Relaxed structures: amorphous Ge39Te39S22

A learned potential made each cell by melting and quenching, and DFT then relaxed it at 0 K.

A cell of the glass, with its volume free (39 Ge, 22 S and 39 Te atoms), relaxed in r2SCAN+rVV10:
100
Lattice="14.4715 0 0 0 14.4715 0 0 0 14.4715" pbc="T T T"
Te 6.633 13.306 0.145
S 9.965 3.594 0.179
S 13.239 12.467 0.442
Ge 11.707 5.337 0.673
Te 2.883 7.513 1.005
Ge 14.007 9.334 1.147
Te 2.142 10.262 1.148
Ge 4.899 0.425 1.251
Ge 9.96 14.418 1.422
Te 13.216 1.752 1.453
Te 7.312 8.659 1.598
Ge 10.662 2.223 1.871
Te 0.38 6.665 1.896
S 6.051 2.265 1.978
Ge 4.679 4.309 1.985
Ge 11.693 12.79 2.041
Te 1.46 13.416 2.03
S 10.47 10.889 2.13
Te 7.834 6.054 2.392
Te 7.871 13.445 2.688
Te 2.181 3.413 3.146
Ge 3.869 13.589 3.053
S 11.247 7.68 3.175
S 13.872 10.257 3.31
Te 5.05 11.323 3.332
Ge 11.747 9.784 3.552
Ge 5.505 6.304 3.701
Ge 2.85 9.811 3.937
Ge 7.191 1.502 4.109
Te 9.714 2.975 4.086
Te 12.997 4.548 4.4
Ge 0.982 5.8 4.522
Ge 0.585 13.323 4.506
Te 12.407 13.282 4.53
Ge 13.061 1.496 4.902
Ge 12.074 6.84 5.119
Ge 3.594 2.79 5.228
S 7.942 9.482 5.17
Te 4.452 0.284 5.289
S 0.804 0.854 5.415
Te 5.866 4.172 5.441
Ge 6.464 7.81 5.739
S 11.256 10.386 5.705
Te 1.831 11.539 5.846
S 13.88 7.763 5.989
S 8.84 14.425 6.405
S 10.319 6.86 6.535
Ge 9.631 9.011 6.505
Te 4.333 9.319 6.535
S 3.005 7.287 6.834
Ge 13.468 9.908 6.978
S 2.783 3.033 7.282
Ge 0.884 4.47 7.293
Ge 12.556 1.035 7.393
Te 8.982 3.64 7.479
Te 5.998 12.021 7.511
Ge 10.075 1.278 7.888
Ge 5.039 5.044 8.023
Ge 7.488 13.983 8.137
S 5.914 1.335 8.197
Te 7.108 6.945 8.225
Te 13.166 13.035 8.306
Te 2.594 13.973 8.576
Te 13.746 2.836 8.893
Ge 6.803 3.405 8.931
S 1.084 9.305 8.896
Te 9.504 10.023 8.873
Ge 2.374 7.4 8.998
Ge 12.001 9.093 8.965
S 1.356 5.494 9.401
Te 12.09 6.523 9.488
Ge 5.583 8.969 9.545
Ge 4.161 11.734 9.562
Ge 4.45 0.782 9.961
Te 9.053 0.174 10.062
Ge 0.462 13.529 10.209
S 3.977 7.56 10.527
Te 3.663 3.165 10.715
S 12.579 10.23 10.847
Te 10.234 3.678 10.883
Ge 0.27 9.722 10.98
Ge 8.888 6.737 11.212
Ge 7.646 3.546 11.289
Te 5.548 13.366 11.337
Te 13.767 1.013 11.566
Te 7.458 9.135 11.718
S 7.044 5.574 11.996
Ge 12.714 6.689 11.978
Te 1.381 11.824 12.004
Te 0.567 7.73 12.554
S 6.865 2.088 12.834
Ge 11.402 2.631 12.975
Ge 4.745 2.831 13.053
Te 13.466 4.471 13.143
Te 10.066 14.038 13.368
Te 10.682 7.354 13.511
Ge 12.692 14.454 13.835
Te 5.703 8.674 13.86
Te 3.077 1.105 14.051
S 4.433 4.715 14.208

A cell of the glass, with its volume free (39 Ge, 22 S and 39 Te atoms), relaxed in r2SCAN+rVV10:
100
Lattice="14.3862 0 0 0 14.3862 0 0 0 14.3862" pbc="T T T"
Ge 7.388 13.342 0.013
Te 0.75 8.291 0.608
Ge 11.331 0.936 0.847
Ge 7.486 5.399 1.032
Te 2.48 12.291 1.095
Te 13.776 0.188 1.227
Ge 2.076 6.16 1.265
Te 11.844 6.78 1.421
Te 4.809 8.446 1.563
Te 10.516 3.121 2.076
Te 0.722 4.194 2.141
Ge 9.296 6.832 2.124
Te 8.694 9.389 2.185
Te 9.963 13.616 2.29
S 3.676 6.614 2.768
Te 13.088 11.083 2.773
Ge 0.488 9.287 3.005
S 5.509 12.918 2.998
Te 2.818 1.545 3.08
Ge 8.539 1.487 3.121
Te 6.329 4.209 3.074
Ge 3.298 13.369 3.356
Te 2.896 9.981 3.809
Ge 13.608 5.228 4.104
S 9.693 6.048 4.246
Te 13.199 0.378 4.626
Ge 11.978 3.013 4.784
Ge 8.638 9.525 4.781
Ge 8.127 4.601 4.936
Ge 11.671 11.212 5.037
Ge 1.135 1.71 5.117
Te 0.134 7.682 5.052
Te 6.299 8.332 5.184
Ge 6.049 12.845 5.155
Ge 2.924 7.687 5.343
Te 8.583 12.127 5.319
Ge 2.422 12.202 5.465
Te 6.091 1.07 5.617
Te 9.458 2.325 5.642
Te 10.962 8.728 5.734
Ge 0.561 4.023 5.963
S 4.525 11.886 6.444
S 2.511 0.546 6.524
Te 2.997 4.57 6.898
Ge 12.905 13.793 7.047
Te 13.455 11.263 7.083
Te 12.662 3.915 7.253
Te 7.169 4.979 7.414
S 2.585 8.969 7.425
Ge 6.452 7.51 7.632
S 10.77 13.939 7.612
Te 5.754 0.899 8.326
Ge 10.741 11.653 8.295
Ge 1.522 0.392 8.515
S 13.756 0.846 8.493
S 14.008 6.915 8.627
Ge 4.013 2.85 8.72
Ge 4.243 8.178 8.741
S 8.093 8.477 8.865
S 1.719 12.61 9.037
Ge 0.97 8.708 9.313
Te 8.044 12.564 9.349
Te 9.311 2.422 9.72
S 10.639 5.865 9.722
S 2.421 1.831 9.98
S 11.659 9.239 10.033
Te 4.751 10.372 10.125
Ge 12.417 7.127 10.151
Ge 7.377 10.181 10.17
Te 13.664 3.514 10.264
S 11.9 12.451 10.407
Te 5.281 4.344 10.516
Te 2.804 6.89 10.48
Ge 11.141 3.968 10.896
Ge 9.88 13.73 11.095
Ge 1.207 12.789 11.205
Ge 7.362 2.909 11.444
Ge 12.666 10.608 11.49
S 14.108 14.341 11.734
S 0.515 10.767 11.884
Te 6.389 0.425 12.02
S 3.239 13.134 12.01
S 13.124 6.835 12.263
S 5.995 7.547 12.3
Ge 3.945 8.757 12.321
Ge 8.047 10.084 12.589
Te 9.079 7.661 12.852
S 11.151 1.422 13.045
Te 0.1 3.585 12.958
Te 9.569 12.107 13.3
Ge 11.382 3.751 13.428
Ge 0.595 1.046 13.492
Ge 11.574 7.961 13.509
S 12.204 10.106 13.634
Te 3.444 5.099 13.718
Te 8.498 3.448 13.887
Te 5.972 10.956 13.911
Ge 2.797 14.31 13.869
Te 4.902 1.431 14.179
Ge 5.565 6.575 14.287

A cell of the glass, with its volume free (39 Ge, 22 S and 39 Te atoms), relaxed in r2SCAN+rVV10:
100
Lattice="14.3368 0 0 0 14.3368 0 0 0 14.3368" pbc="T T T"
Ge 7.424 4.621 0.096
Ge 12.699 9.224 0.325
S 12.683 11.556 0.481
Te 7.708 2.143 0.886
Ge 9.971 9.354 0.903
Ge 2.239 13.214 0.883
Te 4.019 2.512 1.082
Ge 7.549 10.107 1.172
Ge 1.456 3.106 1.293
Te 0.577 5.651 1.277
Te 2.895 10.519 1.647
S 6.244 13.512 1.74
S 6.122 8.486 1.866
S 7.917 5.171 2.223
S 9.925 12.639 2.522
S 4.25 5.822 2.612
Te 12.524 5.088 2.661
Ge 7.727 12.017 2.719
Ge 2.454 7.249 2.837
Te 13.506 8.577 2.928
Te 14.005 12.942 2.892
Ge 7.502 7.231 3.069
Ge 0.732 10.58 3.198
S 0.933 2.255 3.332
Te 9.775 8.424 3.41
S 11.709 1.386 3.534
Ge 13.231 2.976 4.01
Te 6.107 2.715 4.443
Ge 4.905 5.066 4.587
S 10.022 4.589 4.706
Ge 10.307 12.269 4.749
Te 3.348 0.336 4.947
Ge 1.165 13.249 5.023
Te 5.143 10.486 5.158
Ge 7.817 11.284 5.232
Te 1.628 6.891 5.346
Ge 11.602 0.069 5.365
Te 6.581 6.846 5.501
Te 1.631 10.718 5.636
Te 11.923 10.46 5.693
Te 2.741 4.437 5.873
Ge 11.928 5.571 5.882
S 13.308 3.594 6.116
Te 7.276 13.806 6.111
Ge 4.761 12.823 6.175
Ge 9.416 3.473 6.505
Te 13.89 0.009 6.732
Te 6.842 3.161 7.058
S 9.597 8.193 7.273
Te 10.425 1.263 7.364
Ge 8.468 10.113 7.496
Ge 13.117 11.576 7.869
S 4.171 12.672 8.3
Te 2.586 2.305 8.427
Te 10.559 4.852 8.387
Te 14.232 6.001 8.486
Ge 8.683 6.72 8.765
S 6.654 9.655 8.773
S 11.408 12.917 8.766
Te 7.641 13.588 8.89
Te 2.085 9.445 9.01
Te 4.115 6.275 9.106
Ge 9.582 11.699 9.115
S 12.358 9.513 9.463
Ge 1.433 12.396 9.576
Ge 6.619 5.154 9.797
Ge 14.231 8.235 9.758
Ge 5.801 11.653 9.773
Te 13.008 2.179 9.995
Ge 3.239 4.093 10.201
Te 2.584 0.602 10.679
Te 8.772 2.721 10.964
Te 10.234 7.221 10.958
Ge 13.604 5.317 11.053
Te 3.022 10.937 11.187
Ge 4.756 7.771 11.439
Te 13.699 12.604 11.509
Te 5.206 3.087 11.585
Ge 0.674 2.101 11.677
S 6.688 6.487 11.727
Te 9.714 11.204 11.734
S 1.523 4.249 11.783
Ge 12.24 10.216 11.761
Ge 11.21 2.384 11.911
S 14.185 7.525 11.851
Ge 8.147 8.676 11.972
S 6.86 13.918 12.276
Te 10.819 0.06 13.004
Ge 8.407 1.043 12.982
Ge 9.365 5.585 12.972
S 3.699 13.075 13.286
Te 3.478 6.593 13.549
S 6.248 10.652 13.714
Te 11.494 4.216 13.762
Ge 0.39 11.935 13.847
Ge 4.961 4.497 13.864
Te 1.286 9.369 13.952
Ge 5.82 12.829 13.981
Te 14.311 1.472 14.109
S 8.875 7.602 14.092

A cell of the glass, with its volume free (39 Ge, 22 S and 39 Te atoms), relaxed in r2SCAN+rVV10:
100
Lattice="14.3166 0 0 0 14.3166 0 0 0 14.3166" pbc="T T T"
Ge 13.533 3.34 0.091
S 0.419 1.474 0.249
Te 7.393 5.783 0.44
Te 6.528 13.253 0.447
Te 14.083 12.342 0.503
Te 7.088 8.944 0.637
Ge 4.962 2.345 0.775
Te 3.513 11.011 0.799
Ge 3.881 13.931 0.956
Te 10.926 7.328 1.544
S 3.49 6.826 1.591
Ge 12.876 9.236 1.674
S 12.266 3.911 1.825
Te 10.821 11.091 1.878
S 12.08 0.175 2.293
Ge 9.826 13.722 2.73
Ge 8.581 9.737 2.814
Te 6.733 11.836 2.868
Ge 11.566 2.154 3.047
Te 1.584 3.426 3.014
Te 2.19 10.099 3.053
Te 5.553 3.629 3.2
Te 8.958 2.185 3.319
Ge 4.434 6.005 3.452
Te 1.184 14.005 3.663
Te 0.433 5.864 3.783
Te 10.179 5.614 3.985
S 4.625 14.251 3.969
Te 6.316 7.583 4.16
Te 13.318 8.839 4.336
Ge 4.654 9.834 4.539
Ge 11.347 11.384 4.677
Ge 6.817 13.82 4.818
Ge 4.144 1.948 4.935
Ge 13.57 12.737 5.024
S 9.909 13.162 5
S 12.135 2.471 5.171
Ge 2.62 6.123 5.164
Ge 2.787 12.437 5.199
Ge 1.533 2.006 5.285
Ge 11.386 7.469 5.387
Ge 9.95 1.906 5.889
Te 9.264 8.757 6.216
Te 2.865 8.554 6.29
S 0.674 11.288 6.254
Te 9.024 4.611 6.418
Te 6.445 11.712 6.469
Te 6.201 2.066 6.665
Te 2.473 4.378 7.149
Te 12.89 6.379 7.182
Te 13.156 14.272 7.162
Te 11.484 11.165 7.885
Te 2.925 13.983 7.866
Ge 4.905 3.956 8.131
Ge 0.613 12.598 8.138
Ge 10.867 5.233 8.214
Ge 4.327 8.195 8.538
Ge 5.318 12.848 8.551
Te 6.183 6.3 8.656
Ge 9.988 9.105 8.726
Te 11.926 2.856 8.93
Te 9.321 14.028 9.049
S 7.878 9.903 9.247
S 14.005 8.922 9.299
Ge 6.605 0.826 9.588
Ge 4.691 10.578 9.607
Ge 13.396 11.062 9.64
S 2.725 7.139 9.71
Te 8.238 3.496 9.819
Te 9.77 6.733 10.028
S 2.499 10.849 10.124
Te 4.44 2.727 10.458
Ge 1.556 8.844 10.501
S 13.829 5.762 10.655
Ge 10.098 1.71 10.759
Ge 13.375 3.612 10.997
S 1.079 2.69 11.076
Ge 7.718 10.739 11.321
S 13.561 14.117 11.276
Ge 8.574 13.099 11.39
Ge 6.421 4.025 11.686
Ge 6.663 6.585 11.711
S 5.524 10.553 11.724
S 12.318 10.81 11.657
S 6.898 0.206 11.875
Ge 0.837 0.913 12.43
Te 3.118 13.983 12.464
S 4.607 7.209 12.559
S 12.072 3.109 12.717
Ge 13.854 6.465 12.819
Ge 12.543 12.74 12.772
Te 1.179 8.481 13.066
Te 9.041 9.319 13.051
Ge 1.664 11.503 13.139
Te 11.311 6.769 13.192
Te 10.197 13.752 13.374
S 3.856 3.907 13.84
Te 7.439 2.944 13.939
S 0.6 5.082 14.206
Ge 4.756 5.891 14.314

A cell of the glass, with its volume free (39 Ge, 22 S and 39 Te atoms), relaxed in r2SCAN+rVV10:
100
Lattice="14.5266 0 0 0 14.5266 0 0 0 14.5266" pbc="T T T"
Ge 4.159 3.549 0.196
S 10.021 11.266 0.186
Ge 10.621 0.612 0.529
Ge 13.711 6.999 0.489
Te 1.579 3.273 0.569
S 7.978 8.546 0.612
Te 1.864 13.285 0.591
Ge 13.808 13.339 0.648
Te 5.453 1.359 0.832
Ge 1.832 6.008 0.78
Te 3.941 9.319 0.897
Te 13.068 1.254 1.037
Te 8.148 4.025 1.201
Te 4.568 5.908 1.191
Ge 10.236 5.556 1.406
S 12.118 4.396 1.773
Ge 6.404 9.567 1.837
S 6.896 11.77 1.944
Ge 10.697 8.732 2.111
Ge 9.097 11.916 2.134
Ge 14.41 10.131 2.167
S 13.007 11.991 2.297
Te 9.413 14.418 2.727
Te 13.189 8.013 3.074
S 9.784 6.81 3.194
Ge 2.17 12.904 3.176
S 4.395 12.908 3.241
S 14.397 3.433 3.9
Te 1.685 10.484 3.995
Ge 12.402 4.823 4.051
Te 7.053 8.416 4.079
Te 1.736 6.574 4.154
Te 5.787 4.809 4.284
Te 10.095 10.806 4.294
Ge 11.746 13.086 4.418
Ge 13.25 1.398 4.487
Te 10.537 2.856 4.657
Te 1.473 0.381 4.778
Te 5.136 1.485 4.994
Ge 7.733 0.463 5.42
Ge 4.825 13.438 5.418
Te 5.041 9.633 5.53
Ge 3.684 5.765 5.594
Ge 0.411 4.788 5.841
S 6.952 12.845 5.775
Te 13.677 11.7 6.213
S 2.657 3.891 6.48
Ge 6.702 4.477 6.684
S 8.748 5.407 6.716
S 13.515 1.782 6.862
Ge 11.33 2.092 6.993
Ge 1.007 13.522 6.997
Ge 4.174 7.736 7.121
Te 3.311 12.233 7.209
Te 10.244 14.179 7.171
Te 6.412 1.928 7.538
Te 1.995 8.921 7.938
Ge 12.039 12.446 8.131
Te 10.517 10.286 8.324
Te 13.215 6.708 8.366
Ge 5.349 5.086 8.635
S 11.145 3.517 8.736
Ge 9.321 4.859 8.802
S 5.585 7.328 8.829
Ge 2.821 4.227 8.852
Ge 13.318 9.375 9.047
Ge 1.336 6.573 9.083
Te 6.739 10.952 9.23
Te 3.043 1.492 9.253
Ge 0.895 0.048 9.361
S 9.86 6.674 9.981
S 13.061 12.607 10.026
Te 7.245 3.876 10.1
Ge 9.026 11.039 10.437
Te 13.325 1.013 10.555
Ge 12.02 6.449 10.753
Te 1.545 12.495 10.791
Te 14.494 3.558 10.864
Ge 5.179 11.144 11.324
Te 9.624 13.461 11.335
S 1.035 6.804 11.388
S 3.526 9.64 11.387
Te 4.063 13.446 11.536
Te 12.676 8.87 11.566
Te 10.487 3.048 11.933
S 9.394 9.405 11.933
Te 3.965 4.032 12.087
S 6.288 7.589 12.268
Ge 1.842 2.271 12.361
Ge 12.564 4.725 12.64
Ge 2.632 6.271 12.888
Ge 4.239 8.191 12.963
Ge 7.482 9.276 13.067
S 6.438 11.237 13.172
S 12.969 12.621 13.238
Te 7.17 0.859 13.281
Ge 10.807 13.083 13.653
Te 10.967 7.172 14.034
Ge 9.214 2.357 14.052
Te 0.383 9.437 14.281

A cell of the glass, with its volume free (39 Ge, 22 S and 39 Te atoms), relaxed in r2SCAN+rVV10:
100
Lattice="14.3323 0 0 0 14.3323 0 0 0 14.3323" pbc="T T T"
Te 3.495 0.707 0.214
Te 4.695 4.214 0.287
Ge 7.065 5.394 0.314
Ge 9.805 11.251 0.259
Te 13.415 0.627 0.512
Ge 10.64 1.017 0.566
Ge 0.202 5.398 0.603
Te 0.254 7.986 0.594
Te 6.167 12.026 0.737
Ge 2.566 10.441 1.067
Te 10.589 7.573 1.325
Ge 7.008 7.719 1.439
Te 12.141 11.092 1.442
S 8.571 4.127 1.546
Te 12.507 4.106 1.547
Ge 7.938 10.136 1.495
S 7.036 0.771 1.844
Te 4.426 8.131 1.918
Ge 2.814 13.069 1.915
Ge 4.858 1.188 2.338
S 1.618 5.234 2.38
Ge 0.644 14.235 2.725
Te 4.714 3.722 3.017
S 0.989 2.086 3.204
Te 10.647 1.154 3.32
Ge 12.242 7.15 3.419
Ge 8.629 5.15 3.563
S 7.419 6.998 3.624
Ge 8.13 1.145 3.748
S 8.351 10.494 3.718
S 4.06 13.916 3.709
Ge 0.422 6.508 3.767
Ge 6.335 12.005 3.8
Te 1.723 8.808 4.275
S 13.725 13.106 4.257
Ge 4.251 7.734 4.602
S 12.12 9.065 4.597
Ge 9.887 12.11 4.69
Te 10.934 5.317 4.887
Te 7.31 3.329 5.097
Ge 1.244 2.664 5.353
Te 5.017 10.282 5.607
Te 7.804 13.663 5.606
Te 0.676 5.158 6.026
S 3.365 2.304 6.098
Ge 10.385 8.249 6.05
Ge 0.129 13.748 6.266
S 2.229 13.079 6.613
S 14.175 1.573 6.754
Te 9.562 2.71 6.834
Te 0.181 8.476 6.927
Ge 7.105 9.552 7.078
Te 9.462 10.799 7.133
Te 7.413 6.974 7.179
Ge 3.167 0.585 7.518
Te 12.716 12.425 7.685
S 5.331 0.042 7.89
Ge 11.733 5.262 8.1
Te 11.911 7.977 8.412
S 4.015 7.478 8.545
Te 5.933 3.954 8.634
Ge 2.014 8.434 8.865
Ge 8.405 3.504 9.033
Te 11.494 1.753 9.167
Te 9.498 14.01 9.295
S 13.501 4.402 9.416
Te 5.968 9.934 9.407
Ge 8.764 7.441 9.466
S 2.528 10.582 9.535
S 9.748 5.252 9.663
Ge 2.434 1.11 9.797
S 2.734 3.294 10.078
Ge 13.678 12.837 10.068
Ge 5.502 13.969 10.104
Te 7.214 12.094 10.613
Ge 8.687 1.707 10.738
Ge 4.439 6.46 10.655
Te 0.119 0.849 10.846
Ge 1.04 7.595 10.925
Ge 0.828 11.046 10.856
S 3.455 13.794 10.954
Ge 4.759 3.923 11.094
Ge 6.933 6.882 11.174
S 13.862 9.27 11.222
Ge 14.064 5.523 11.25
Te 11.638 12.709 11.703
Te 6.472 1.234 11.984
Te 10.932 2.32 11.964
Te 11.833 6.453 12.11
Te 9.719 10.013 12.194
S 7.833 5.187 12.543
Te 3.058 7.736 12.539
Te 1.206 4.099 12.89
Te 7.169 8.881 12.871
Te 1.379 12.094 13.282
Te 4.423 10.635 13.424
Ge 12.299 8.708 13.677
Ge 13.19 12.547 13.833
Ge 10.595 5.12 14.222
S 9.458 13.454 14.194
